Relaxed structures from a DFT study of these cases:
- the reaction Ga(hfac)* + F* + Hhfac(g) → Ga(hfac)2* + HF(g) at a top Ga atom (originally bonded to 6 F) on GaF3(01-12) at its sixfold site
- the reaction Ga(hfac)2* + F* → Ga vacancy + GaF(hfac)2(g) at a top Ga atom (originally bonded to 6 F) on GaF3(01-12) at its sixfold site
- the reaction Ga* + 3 F* → Ga vacancy + GaF3(g) at a top Ga atom (originally bonded to 6 F) on GaF3(01-12) at its sixfold site
- the reaction Ga* + 3 F* + 2 Hhfac(g) → Ga vacancy + GaF(hfac)2(g) + 2 HF(g) at a top Ga atom (originally bonded to 6 F) on GaF3(01-12) at its sixfold site
- the vacancy left by removing a top Ga atom (originally bonded to 6 F) and 3 F on GaF3(01-12) at its sixfold site
- the etch reaction GaF3(s) + 2 Hhfac(g) → GaF(hfac)2(g) + 2 HF(g) of bulk GaF3 (R-3c)
- a top Ga atom (originally bonded to 6 F) carrying 1 hfac (the surface has 1 F fewer) on GaF3(01-12) at its sixfold site
- a top Ga atom (originally bonded to 6 F) carrying 2 hfac (the surface has 2 F fewer) on GaF3(01-12) at its sixfold site

They can include metastable forms and reference structures, such as a clean host or a free molecule. Learned potentials proposed many of the starting structures, and made any amorphous part.

A slab (C10F154Ga48H2O4), relaxed in r2SCAN+rVV10 with the first 56 atoms held:
218
Lattice="14.2072 0 0 0.9766 14.1736 0 0 0 30" pbc="T T F"
F 6.819 0.623 6
F 13.922 0.623 6
F 3.511 4.167 6.001
F 10.614 4.166 6
F 7.306 7.71 6
F 14.411 7.71 6
F 3.999 11.253 6
F 11.103 11.253 6
F 2.131 0.551 7.268
F 9.235 0.551 7.268
F 4.355 1.89 7.332
F 11.459 1.89 7.331
F 5.927 4.095 7.269
F 13.031 4.095 7.268
F 1.047 5.433 7.332
F 8.151 5.433 7.331
F 2.62 7.638 7.269
F 9.723 7.638 7.268
F 4.843 8.977 7.332
F 11.947 8.977 7.331
F 6.415 11.182 7.269
F 13.519 11.181 7.269
F 1.536 12.52 7.332
F 8.639 12.52 7.331
Ga 0.254 0.226 7.605
Ga 7.357 0.226 7.605
Ga 4.05 3.77 7.606
Ga 11.153 3.77 7.605
Ga 0.742 7.313 7.606
Ga 7.846 7.313 7.605
Ga 4.538 10.857 7.606
Ga 11.642 10.857 7.605
Ga 3.792 0.278 8.02
Ga 10.896 0.278 8.02
Ga 0.484 3.821 8.02
Ga 7.588 3.821 8.02
Ga 4.28 7.365 8.02
Ga 11.384 7.365 8.02
Ga 0.973 10.908 8.02
Ga 8.076 10.908 8.02
F 7.137 2.047 8.249
F 14.241 2.047 8.249
F 2.252 3.317 8.225
F 9.355 3.317 8.225
F 3.829 5.591 8.25
F 10.933 5.591 8.249
F 6.048 6.86 8.226
F 13.151 6.86 8.225
F 7.626 9.134 8.249
F 14.729 9.134 8.25
F 2.74 10.403 8.226
F 9.844 10.403 8.225
F 4.318 12.678 8.249
F 11.421 12.678 8.249
F 6.536 13.947 8.225
F 13.639 13.947 8.225
F 11.685 3.447 9.46
F 4.549 3.478 9.495
F 1.259 6.998 9.477
F 8.371 6.987 9.465
F 5.03 10.546 9.499
F 12.163 10.532 9.463
F 1.748 14.076 9.458
F 8.864 14.067 9.456
F 3.402 0.884 9.698
F 10.514 0.885 9.705
F 7.216 4.431 9.705
F 14.325 4.446 9.701
F 3.921 7.931 9.727
F 11.022 7.966 9.714
F 7.704 11.51 9.706
F 14.811 11.513 9.708
F 5.769 0.88 10.817
F 12.859 0.892 10.837
F 1.006 2.254 10.847
F 9.574 4.432 10.843
F 10.052 11.51 10.85
F 8.129 2.235 10.853
F 2.479 4.459 10.925
F 4.828 5.77 10.931
F 11.924 5.793 10.869
F 6.261 7.948 10.903
F 13.373 7.986 10.891
F 1.501 9.33 10.881
F 8.62 9.317 10.866
F 2.957 11.516 10.914
F 5.285 12.853 10.887
F 12.393 12.875 10.87
Ga 0.459 0.476 11.204
Ga 7.564 0.462 11.2
Ga 11.374 4.015 11.207
Ga 8.075 7.545 11.217
Ga 0.97 7.557 11.238
Ga 11.854 11.098 11.213
Ga 4.276 4.005 11.294
Ga 4.757 11.082 11.296
Ga 4.018 0.465 11.444
Ga 11.123 0.477 11.471
Ga 0.718 4.026 11.454
Ga 7.831 4.006 11.459
Ga 4.517 7.537 11.511
Ga 11.63 7.562 11.485
Ga 1.202 11.113 11.474
Ga 8.311 11.095 11.468
F 2.201 0.054 11.804
F 9.316 0.054 11.819
F 3.708 2.294 11.818
F 10.838 2.308 11.837
F 6.038 3.562 11.821
F 13.119 3.601 11.817
F 0.414 5.848 11.843
F 7.554 5.833 11.843
F 9.825 7.135 11.836
F 11.324 9.388 11.846
F 6.527 10.641 11.817
F 13.596 10.685 11.818
F 0.891 12.945 11.824
F 8.025 12.923 11.836
F 2.709 7.126 11.854
F 4.219 9.348 11.862
F 7.206 1.098 12.965
F 14.263 1.129 12.957
F 11.021 4.663 12.975
F 0.656 8.179 13.028
F 7.722 8.177 12.99
F 11.469 11.733 12.983
F 4.001 4.634 13.112
F 4.473 11.627 13.087
F 4.606 0.116 13.151
F 11.653 0.128 13.229
F 1.245 3.658 13.201
F 8.4 3.658 13.203
F 12.176 7.226 13.245
F 8.86 10.748 13.225
F 1.711 10.775 13.221
F 4.977 7.149 13.308
F 2.436 1.114 14.312
F 4.879 2.386 14.251
F 6.339 4.689 14.363
F 1.6 6.003 14.438
F 13.836 11.691 14.411
F 9.564 1.001 14.455
F 11.977 2.437 14.45
F 13.399 4.577 14.472
F 8.747 5.97 14.464
F 10.106 8.138 14.469
F 5.339 9.497 14.462
F 12.455 9.534 14.512
F 6.783 11.674 14.462
F 1.999 13.104 14.454
F 9.121 13.063 14.517
Ga 0.665 0.727 14.636
F 3.045 8.178 14.627
Ga 7.749 0.691 14.66
Ga 11.591 4.233 14.658
Ga 8.322 7.75 14.662
Ga 1.205 7.786 14.737
Ga 12.048 11.333 14.67
Ga 4.603 4.161 14.826
Ga 4.981 11.328 14.902
Ga 4.244 0.731 14.967
Ga 1.008 4.209 15.021
Ga 8.099 4.213 15.038
Ga 11.374 0.679 15.081
Ga 4.832 7.794 15.13
Ga 11.905 7.756 15.105
Ga 1.423 11.342 15.063
Ga 8.545 11.288 15.064
F 6.643 7.199 15.245
F 4.628 13.147 15.199
F 2.83 3.732 15.26
F 9.955 3.755 15.335
F 3.222 10.848 15.32
F 6.099 0.266 15.36
F 13.231 0.268 15.356
F 0.506 2.386 15.436
F 7.62 2.378 15.382
F 11.436 5.901 15.434
F 13.749 7.305 15.388
F 8.071 9.417 15.415
F 0.942 9.486 15.392
F 10.402 10.865 15.359
F 11.891 13 15.445
O 4.126 5.984 15.913
O 5.353 3.564 16.483
F 3.828 1.311 16.576
F 0.773 4.81 16.649
F 11.029 1.256 16.688
F 7.855 4.734 16.683
F 11.533 8.284 16.724
F 8.259 11.764 16.733
F 1.039 11.876 16.68
O 5.079 8.536 16.848
O 5.319 11.324 16.783
F 2.063 7.613 16.893
C 3.597 5.751 17.103
F 8.039 7.392 17.484
C 4.808 3.703 17.59
C 6.056 8.677 17.667
C 2.697 6.799 17.798
C 6.012 11.106 17.792
C 3.817 4.656 17.889
F 6.178 6.318 17.881
F 6.348 13.449 17.978
C 6.846 7.439 18.127
C 6.466 9.857 18.234
F 6.241 1.959 18.3
F 1.767 6.238 18.541
F 3.411 7.598 18.591
C 5.351 2.83 18.735
C 6.274 12.334 18.687
H 3.309 4.591 18.839
H 7.194 9.829 19.031
F 4.348 2.19 19.34
F 7.113 7.485 19.433
F 7.382 12.199 19.418
F 5.23 12.44 19.534
F 5.935 3.636 19.639

A slab (C10F154Ga48H2O4), relaxed in r2SCAN+rVV10 with the first 56 atoms held:
218
Lattice="14.2072 0 0 0.9766 14.1736 0 0 0 30" pbc="T T F"
F 6.819 0.623 6
F 13.922 0.623 6
F 3.511 4.167 6.001
F 10.614 4.166 6
F 7.306 7.71 6
F 14.411 7.71 6
F 3.999 11.253 6
F 11.103 11.253 6
F 2.131 0.551 7.268
F 9.235 0.551 7.268
F 4.355 1.89 7.332
F 11.459 1.89 7.331
F 5.927 4.095 7.269
F 13.031 4.095 7.268
F 1.047 5.433 7.332
F 8.151 5.433 7.331
F 2.62 7.638 7.269
F 9.723 7.638 7.268
F 4.843 8.977 7.332
F 11.947 8.977 7.331
F 6.415 11.182 7.269
F 13.519 11.181 7.269
F 1.536 12.52 7.332
F 8.639 12.52 7.331
Ga 0.254 0.226 7.605
Ga 7.357 0.226 7.605
Ga 4.05 3.77 7.606
Ga 11.153 3.77 7.605
Ga 0.742 7.313 7.606
Ga 7.846 7.313 7.605
Ga 4.538 10.857 7.606
Ga 11.642 10.857 7.605
Ga 3.792 0.278 8.02
Ga 10.896 0.278 8.02
Ga 0.484 3.821 8.02
Ga 7.588 3.821 8.02
Ga 4.28 7.365 8.02
Ga 11.384 7.365 8.02
Ga 0.973 10.908 8.02
Ga 8.076 10.908 8.02
F 7.137 2.047 8.249
F 14.241 2.047 8.249
F 2.252 3.317 8.225
F 9.355 3.317 8.225
F 3.829 5.591 8.25
F 10.933 5.591 8.249
F 6.048 6.86 8.226
F 13.151 6.86 8.225
F 7.626 9.134 8.249
F 14.729 9.134 8.25
F 2.74 10.403 8.226
F 9.844 10.403 8.225
F 4.318 12.678 8.249
F 11.421 12.678 8.249
F 6.536 13.947 8.225
F 13.639 13.947 8.225
F 11.684 3.445 9.458
F 4.55 3.464 9.489
F 1.26 7 9.472
F 8.362 6.999 9.479
F 12.167 10.534 9.463
F 5.034 10.554 9.498
F 1.748 14.079 9.464
F 8.859 14.067 9.46
F 3.415 0.865 9.712
F 10.517 0.885 9.706
F 7.209 4.432 9.699
F 14.329 4.432 9.708
F 3.901 7.969 9.703
F 11.006 7.971 9.708
F 7.71 11.497 9.713
F 14.812 11.52 9.706
F 5.769 0.877 10.845
F 8.132 2.228 10.842
F 9.571 4.43 10.833
F 10.055 11.515 10.847
F 12.865 0.895 10.852
F 1.01 2.25 10.863
F 2.475 4.445 10.915
F 4.816 5.773 10.886
F 11.914 5.795 10.861
F 6.268 7.966 10.865
F 13.358 7.985 10.863
F 1.497 9.335 10.878
F 8.615 9.306 10.928
F 2.96 11.522 10.926
F 5.296 12.859 10.916
F 12.396 12.881 10.869
Ga 0.466 0.476 11.214
Ga 7.568 0.462 11.208
Ga 11.372 4.017 11.203
Ga 0.956 7.56 11.23
Ga 11.854 11.103 11.211
Ga 4.276 4 11.278
Ga 8.06 7.536 11.252
Ga 4.764 11.086 11.293
Ga 7.83 3.998 11.446
Ga 4.515 7.546 11.447
Ga 4.022 0.466 11.479
Ga 11.125 0.481 11.473
Ga 0.721 4.024 11.474
Ga 11.616 7.567 11.473
Ga 1.2 11.115 11.469
Ga 8.316 11.098 11.481
F 2.206 0.053 11.829
F 9.319 0.057 11.826
F 3.718 2.288 11.838
F 10.835 2.311 11.835
F 6.042 3.553 11.809
F 13.113 3.604 11.818
F 7.534 5.817 11.836
F 0.41 5.852 11.832
F 2.71 7.132 11.825
F 9.813 7.131 11.841
F 4.218 9.355 11.848
F 11.322 9.394 11.84
F 6.529 10.639 11.822
F 13.596 10.695 11.823
F 0.894 12.945 11.831
F 8.022 12.928 11.838
F 7.208 1.111 12.976
F 14.282 1.119 12.977
F 11.004 4.664 12.969
F 0.581 8.192 13.001
F 11.492 11.75 12.982
F 4.007 4.594 13.07
F 7.662 8.093 13.073
F 4.494 11.633 13.09
F 11.652 0.142 13.236
F 4.584 0.155 13.22
F 8.409 3.631 13.187
F 1.229 3.667 13.225
F 5.116 7.194 13.192
F 12.151 7.226 13.231
F 1.683 10.776 13.226
F 8.888 10.774 13.225
F 2.937 8.22 14.347
F 2.454 1.087 14.412
F 4.894 2.432 14.449
F 6.351 4.644 14.398
F 13.381 4.603 14.449
F 1.521 6.008 14.42
F 8.659 5.975 14.425
F 10.07 8.144 14.45
F 5.405 9.443 14.435
F 6.805 11.708 14.412
F 9.564 1.048 14.469
F 11.98 2.449 14.463
F 12.45 9.544 14.47
F 13.847 11.691 14.518
F 2.007 13.105 14.478
F 9.154 13.087 14.48
Ga 11.593 4.251 14.65
Ga 0.666 0.736 14.665
Ga 7.758 0.703 14.67
Ga 1.144 7.789 14.706
Ga 12.042 11.339 14.674
Ga 4.555 4.229 14.838
Ga 8.289 7.754 14.768
Ga 4.683 7.797 14.943
Ga 5.051 11.296 14.873
Ga 8.111 4.195 15.005
Ga 4.261 0.717 15.063
Ga 11.375 0.694 15.086
Ga 0.984 4.24 15.073
Ga 11.861 7.78 15.078
Ga 1.455 11.34 15.063
Ga 8.556 11.33 15.07
F 3.269 10.82 15.23
F 2.794 3.793 15.302
F 9.955 3.758 15.32
F 4.134 6.062 15.278
F 8 9.488 15.334
F 4.701 13.085 15.328
F 6.13 0.249 15.387
F 13.229 0.26 15.37
F 0.485 2.396 15.443
F 7.6 2.393 15.42
F 11.389 5.923 15.421
F 13.695 7.333 15.373
F 0.976 9.482 15.435
F 10.41 10.856 15.365
F 11.875 13.016 15.433
O 6.566 7.163 15.725
F 3.89 1.249 16.685
F 11.032 1.255 16.699
O 5.011 4.144 16.698
F 0.633 4.81 16.686
F 7.943 4.782 16.662
F 11.542 8.338 16.702
O 4.378 8.454 16.679
O 5.449 11.001 16.746
F 1.23 11.819 16.733
F 8.298 11.828 16.721
F 1.947 7.333 16.774
F 8.89 7.546 16.827
C 6.644 6.866 17.002
C 3.534 8.967 17.48
C 5.125 4.913 17.67
C 7.811 7.571 17.709
C 4.682 11.095 17.732
C 5.845 6.117 17.83
C 2.371 8.052 17.883
F 7.539 8.841 17.963
C 3.668 10.19 18.098
F 5.897 13.059 18.271
F 1.329 8.69 18.368
F 3.737 13.108 18.486
C 4.837 12.354 18.614
F 3.213 4.05 18.71
F 8.215 6.978 18.806
F 2.784 7.136 18.756
H 6.024 6.33 18.877
H 2.968 10.478 18.869
C 4.495 4.309 18.951
F 5.12 3.178 19.27
F 4.947 11.997 19.907
F 4.566 5.141 20.002

A slab (C10F154Ga48H2O4), relaxed in r2SCAN+rVV10 with the first 56 atoms held:
218
Lattice="14.2072 0 0 0.9766 14.1736 0 0 0 30" pbc="T T F"
F 6.819 0.623 6
F 13.922 0.623 6
F 3.511 4.167 6.001
F 10.614 4.166 6
F 7.306 7.71 6
F 14.411 7.71 6
F 3.999 11.253 6
F 11.103 11.253 6
F 2.131 0.551 7.268
F 9.235 0.551 7.268
F 4.355 1.89 7.332
F 11.459 1.89 7.331
F 5.927 4.095 7.269
F 13.031 4.095 7.268
F 1.047 5.433 7.332
F 8.151 5.433 7.331
F 2.62 7.638 7.269
F 9.723 7.638 7.268
F 4.843 8.977 7.332
F 11.947 8.977 7.331
F 6.415 11.182 7.269
F 13.519 11.181 7.269
F 1.536 12.52 7.332
F 8.639 12.52 7.331
Ga 0.254 0.226 7.605
Ga 7.357 0.226 7.605
Ga 4.05 3.77 7.606
Ga 11.153 3.77 7.605
Ga 0.742 7.313 7.606
Ga 7.846 7.313 7.605
Ga 4.538 10.857 7.606
Ga 11.642 10.857 7.605
Ga 3.792 0.278 8.02
Ga 10.896 0.278 8.02
Ga 0.484 3.821 8.02
Ga 7.588 3.821 8.02
Ga 4.28 7.365 8.02
Ga 11.384 7.365 8.02
Ga 0.973 10.908 8.02
Ga 8.076 10.908 8.02
F 7.137 2.047 8.249
F 14.241 2.047 8.249
F 2.252 3.317 8.225
F 9.355 3.317 8.225
F 3.829 5.591 8.25
F 10.933 5.591 8.249
F 6.048 6.86 8.226
F 13.151 6.86 8.225
F 7.626 9.134 8.249
F 14.729 9.134 8.25
F 2.74 10.403 8.226
F 9.844 10.403 8.225
F 4.318 12.678 8.249
F 11.421 12.678 8.249
F 6.536 13.947 8.225
F 13.639 13.947 8.225
F 11.686 3.446 9.462
F 4.543 3.473 9.494
F 1.259 6.998 9.474
F 8.351 7.01 9.488
F 5.05 10.529 9.473
F 12.168 10.534 9.465
F 1.749 14.075 9.461
F 8.86 14.066 9.457
F 3.404 0.88 9.701
F 10.517 0.882 9.708
F 7.219 4.423 9.706
F 14.331 4.438 9.707
F 3.913 7.962 9.711
F 11.035 7.967 9.714
F 7.695 11.504 9.708
F 14.804 11.511 9.709
F 5.764 0.881 10.836
F 12.866 0.888 10.847
F 8.128 2.229 10.848
F 9.578 4.425 10.846
F 10.054 11.514 10.845
F 1.01 2.251 10.862
F 2.475 4.453 10.93
F 4.811 5.772 10.908
F 11.943 5.785 10.872
F 6.266 7.965 10.932
F 13.376 7.991 10.888
F 1.5 9.334 10.885
F 8.608 9.321 10.897
F 2.948 11.513 10.871
F 5.284 12.86 10.86
F 12.398 12.874 10.874
Ga 0.463 0.474 11.207
Ga 7.567 0.464 11.202
Ga 11.376 4.015 11.212
Ga 0.963 7.556 11.234
Ga 4.753 11.088 11.235
Ga 11.853 11.096 11.214
Ga 4.275 4.005 11.292
Ga 8.082 7.54 11.274
Ga 4.019 0.465 11.456
Ga 11.124 0.475 11.475
Ga 0.718 4.024 11.468
Ga 7.832 4 11.464
Ga 4.509 7.549 11.47
Ga 11.634 7.556 11.489
Ga 1.202 11.111 11.476
Ga 8.308 11.099 11.468
F 2.204 0.048 11.811
F 9.317 0.052 11.825
F 3.704 2.288 11.823
F 10.844 2.304 11.839
F 6.031 3.552 11.81
F 13.123 3.595 11.825
F 7.534 5.816 11.838
F 2.703 7.134 11.83
F 9.846 7.1 11.815
F 4.216 9.372 11.845
F 11.329 9.387 11.846
F 6.504 10.676 11.832
F 13.601 10.69 11.831
F 0.903 12.94 11.835
F 8.014 12.932 11.824
F 0.416 5.849 11.851
F 7.195 1.093 12.972
F 14.28 1.118 12.972
F 11.023 4.654 12.985
F 0.663 8.188 13.028
F 4.392 11.697 13.009
F 11.486 11.74 12.984
F 3.981 4.621 13.114
F 7.808 8.123 13.052
F 4.567 0.067 13.182
F 11.666 0.135 13.233
F 8.403 3.613 13.196
F 1.248 3.666 13.222
F 4.933 7.151 13.246
F 12.199 7.223 13.243
F 1.733 10.781 13.235
F 8.87 10.818 13.217
F 4.831 2.358 14.244
F 6.32 4.621 14.318
F 9.576 1.015 14.441
F 2.448 1.062 14.369
F 8.75 5.915 14.37
F 10.129 8.143 14.446
F 6.749 11.727 14.446
F 11.962 2.448 14.48
F 13.39 4.573 14.484
F 1.606 6.005 14.461
F 5.325 9.531 14.451
F 12.474 9.54 14.497
F 13.853 11.685 14.461
F 2.02 13.09 14.477
F 9.123 13.084 14.538
F 3.05 8.181 14.611
Ga 0.662 0.716 14.654
Ga 7.763 0.713 14.665
Ga 11.575 4.248 14.677
Ga 1.205 7.784 14.732
Ga 12.049 11.329 14.673
Ga 4.963 11.355 14.729
Ga 4.59 4.14 14.824
Ga 8.353 7.702 14.816
Ga 4.259 0.711 15.004
Ga 0.998 4.213 15.046
Ga 8.092 4.243 15.023
Ga 11.372 0.681 15.084
F 6.581 7.114 15.087
Ga 4.848 7.77 15.053
Ga 11.89 7.773 15.101
Ga 1.443 11.333 15.079
Ga 8.54 11.304 15.068
F 2.827 3.751 15.322
F 7.984 9.497 15.271
F 4.707 13.081 15.341
F 6.114 0.284 15.375
F 13.231 0.258 15.368
F 0.511 2.378 15.444
F 7.651 2.393 15.4
F 9.942 3.786 15.383
F 13.753 7.327 15.393
F 0.991 9.482 15.417
F 3.29 10.87 15.358
F 10.405 10.864 15.363
F 11.892 13.001 15.438
F 11.44 5.919 15.45
O 4.18 5.984 15.88
O 5.368 3.482 16.45
F 3.853 1.248 16.626
F 11.023 1.234 16.699
F 0.741 4.808 16.669
F 7.713 4.784 16.653
O 8.647 7.352 16.693
F 11.571 8.335 16.727
F 8.231 11.747 16.734
F 1.125 11.859 16.712
O 5.165 8.375 16.807
F 2.231 7.639 16.941
F 5.491 11.215 16.866
C 3.831 5.835 17.144
C 5.079 3.786 17.615
C 5.972 9.034 17.552
C 2.863 6.829 17.836
C 8.261 7.842 17.765
C 4.231 4.845 17.992
C 5.349 10.367 17.984
C 7.215 8.759 18.065
F 6.455 1.96 18.23
F 4.056 10.29 18.223
F 1.935 6.182 18.515
C 5.701 2.923 18.725
F 10.039 6.553 18.675
F 3.504 7.616 18.7
H 7.476 9.388 18.91
H 3.882 4.876 19.015
C 9.148 7.474 18.982
F 5.95 10.988 18.975
F 9.776 8.57 19.427
F 4.726 2.388 19.47
F 6.447 3.705 19.518
F 8.37 7.011 19.977

A slab (C10F154Ga48H2O4), relaxed in r2SCAN+rVV10 with the first 56 atoms held:
218
Lattice="14.2072 0 0 0.9766 14.1736 0 0 0 30" pbc="T T F"
F 6.819 0.623 6
F 13.922 0.623 6
F 3.511 4.167 6.001
F 10.614 4.166 6
F 7.306 7.71 6
F 14.411 7.71 6
F 3.999 11.253 6
F 11.103 11.253 6
F 2.131 0.551 7.268
F 9.235 0.551 7.268
F 4.355 1.89 7.332
F 11.459 1.89 7.331
F 5.927 4.095 7.269
F 13.031 4.095 7.268
F 1.047 5.433 7.332
F 8.151 5.433 7.331
F 2.62 7.638 7.269
F 9.723 7.638 7.268
F 4.843 8.977 7.332
F 11.947 8.977 7.331
F 6.415 11.182 7.269
F 13.519 11.181 7.269
F 1.536 12.52 7.332
F 8.639 12.52 7.331
Ga 0.254 0.226 7.605
Ga 7.357 0.226 7.605
Ga 4.05 3.77 7.606
Ga 11.153 3.77 7.605
Ga 0.742 7.313 7.606
Ga 7.846 7.313 7.605
Ga 4.538 10.857 7.606
Ga 11.642 10.857 7.605
Ga 3.792 0.278 8.02
Ga 10.896 0.278 8.02
Ga 0.484 3.821 8.02
Ga 7.588 3.821 8.02
Ga 4.28 7.365 8.02
Ga 11.384 7.365 8.02
Ga 0.973 10.908 8.02
Ga 8.076 10.908 8.02
F 7.137 2.047 8.249
F 14.241 2.047 8.249
F 2.252 3.317 8.225
F 9.355 3.317 8.225
F 3.829 5.591 8.25
F 10.933 5.591 8.249
F 6.048 6.86 8.226
F 13.151 6.86 8.225
F 7.626 9.134 8.249
F 14.729 9.134 8.25
F 2.74 10.403 8.226
F 9.844 10.403 8.225
F 4.318 12.678 8.249
F 11.421 12.678 8.249
F 6.536 13.947 8.225
F 13.639 13.947 8.225
F 11.686 3.446 9.462
F 4.543 3.473 9.495
F 1.259 6.998 9.475
F 8.351 7.009 9.488
F 5.05 10.529 9.473
F 12.168 10.534 9.464
F 1.749 14.075 9.461
F 8.86 14.066 9.457
F 3.404 0.879 9.702
F 10.518 0.881 9.708
F 7.218 4.422 9.706
F 14.331 4.438 9.707
F 3.913 7.963 9.711
F 11.035 7.967 9.714
F 7.695 11.505 9.708
F 14.805 11.511 9.709
F 5.764 0.881 10.837
F 12.866 0.887 10.847
F 8.128 2.228 10.848
F 9.578 4.424 10.846
F 10.054 11.514 10.844
F 1.01 2.251 10.861
F 2.475 4.452 10.93
F 4.811 5.772 10.908
F 11.943 5.784 10.872
F 6.266 7.965 10.932
F 13.376 7.991 10.889
F 1.5 9.334 10.885
F 8.608 9.321 10.896
F 2.948 11.513 10.871
F 5.285 12.86 10.86
F 12.398 12.874 10.874
Ga 0.463 0.474 11.207
Ga 7.567 0.463 11.202
Ga 11.376 4.014 11.212
Ga 0.963 7.556 11.236
Ga 4.753 11.088 11.234
Ga 11.853 11.095 11.214
Ga 4.274 4.005 11.293
Ga 8.081 7.54 11.274
Ga 4.019 0.465 11.456
Ga 11.124 0.475 11.475
Ga 0.718 4.024 11.468
Ga 7.832 4 11.464
Ga 4.509 7.549 11.469
Ga 11.634 7.556 11.489
Ga 1.202 11.111 11.476
Ga 8.308 11.099 11.468
F 2.204 0.049 11.812
F 9.318 0.052 11.824
F 3.705 2.288 11.824
F 10.844 2.304 11.839
F 6.031 3.553 11.81
F 13.122 3.594 11.825
F 7.534 5.816 11.838
F 2.703 7.134 11.829
F 9.846 7.1 11.815
F 4.216 9.372 11.845
F 11.329 9.387 11.846
F 6.504 10.676 11.832
F 13.602 10.69 11.831
F 0.903 12.939 11.835
F 8.014 12.931 11.825
F 0.415 5.848 11.851
F 7.195 1.092 12.972
F 14.281 1.118 12.972
F 11.022 4.654 12.985
F 0.665 8.187 13.03
F 4.392 11.698 13.009
F 11.486 11.74 12.984
F 3.981 4.621 13.115
F 7.808 8.122 13.052
F 4.566 0.068 13.184
F 11.667 0.135 13.233
F 8.402 3.612 13.196
F 1.249 3.664 13.222
F 4.934 7.151 13.245
F 12.199 7.223 13.242
F 1.733 10.782 13.234
F 8.87 10.817 13.216
F 4.831 2.36 14.247
F 6.319 4.621 14.321
F 9.576 1.014 14.438
F 2.447 1.062 14.374
F 8.749 5.913 14.37
F 10.129 8.142 14.444
F 6.75 11.728 14.446
F 11.962 2.447 14.482
F 13.39 4.573 14.48
F 1.605 6.003 14.456
F 5.326 9.533 14.452
F 12.475 9.54 14.497
F 13.853 11.685 14.46
F 2.019 13.09 14.477
F 9.123 13.082 14.541
F 3.05 8.184 14.611
Ga 0.661 0.717 14.655
Ga 7.764 0.712 14.664
Ga 11.575 4.248 14.677
Ga 1.207 7.783 14.736
Ga 12.049 11.328 14.673
Ga 4.964 11.357 14.729
Ga 4.587 4.142 14.827
Ga 8.354 7.7 14.816
Ga 4.26 0.712 15.006
Ga 0.997 4.213 15.044
Ga 8.092 4.242 15.024
Ga 11.371 0.68 15.085
F 6.581 7.113 15.086
Ga 4.848 7.771 15.051
Ga 11.89 7.772 15.101
Ga 1.443 11.333 15.079
Ga 8.54 11.302 15.067
F 2.825 3.751 15.326
F 7.983 9.495 15.269
F 4.708 13.081 15.343
F 6.115 0.282 15.375
F 13.23 0.258 15.37
F 0.509 2.379 15.443
F 7.651 2.392 15.399
F 9.942 3.784 15.382
F 11.439 5.918 15.45
F 13.752 7.326 15.392
F 0.99 9.482 15.416
F 3.291 10.871 15.358
F 10.405 10.863 15.362
F 11.892 13 15.437
O 4.175 5.987 15.875
O 5.372 3.488 16.454
F 3.861 1.251 16.629
F 11.016 1.232 16.699
F 0.737 4.811 16.666
F 7.717 4.782 16.656
O 8.648 7.352 16.691
F 11.571 8.334 16.726
F 8.232 11.739 16.735
F 1.124 11.859 16.712
O 5.164 8.372 16.807
F 2.205 7.621 16.931
F 5.492 11.214 16.866
C 3.835 5.844 17.143
C 5.108 3.812 17.618
C 5.971 9.032 17.552
C 2.854 6.827 17.831
C 8.262 7.843 17.764
C 4.257 4.869 17.997
C 5.349 10.366 17.984
C 7.215 8.757 18.064
F 6.548 2.038 18.236
F 4.057 10.291 18.223
F 1.938 6.168 18.516
C 5.759 2.972 18.73
F 10.038 6.55 18.675
F 3.482 7.631 18.688
H 7.475 9.386 18.91
H 3.922 4.908 19.024
C 9.157 7.482 18.978
F 5.951 10.985 18.975
F 9.797 8.579 19.404
F 4.8 2.402 19.471
F 6.473 3.78 19.527
F 8.384 7.038 19.986
